Relaxed crystal structures

K2CdGeS4 (I-42m), relaxed in r2SCAN+rVV10:
{"group": "I-42m", "cell": {"a": 7.637, "c": 6.562}, "sites": [["K", "4c", 0, 0.5, 0], ["Cd", "2a", 0, 0, 0], ["Ge", "2b", 0, 0, 0.5], ["S", "8i", 0.1623, 0.1623, 0.2874]]}

SrCa2CdO4 (Cmmm), relaxed in r2SCAN+rVV10:
{"group": "Cmmm", "cell": {"a": 6.806, "b": 9.719, "c": 3.44}, "sites": [["Sr", "2a", 0, 0, 0], ["Ca", "4f", 0.25, 0.25, 0.5], ["Cd", "2b", 0.5, 0, 0], ["O", "4h", 0.2595, 0, 0.5], ["O", "4i", 0, 0.2524, 0]]}

CaCdO2 (P4/mmm), relaxed in r2SCAN+rVV10:
{"group": "P4/mmm", "cell": {"a": 3.346, "c": 4.72}, "sites": [["Cd", "1a", 0, 0, 0], ["Ca", "1d", 0.5, 0.5, 0.5], ["O", "1c", 0.5, 0.5, 0], ["O", "1b", 0, 0, 0.5]]}
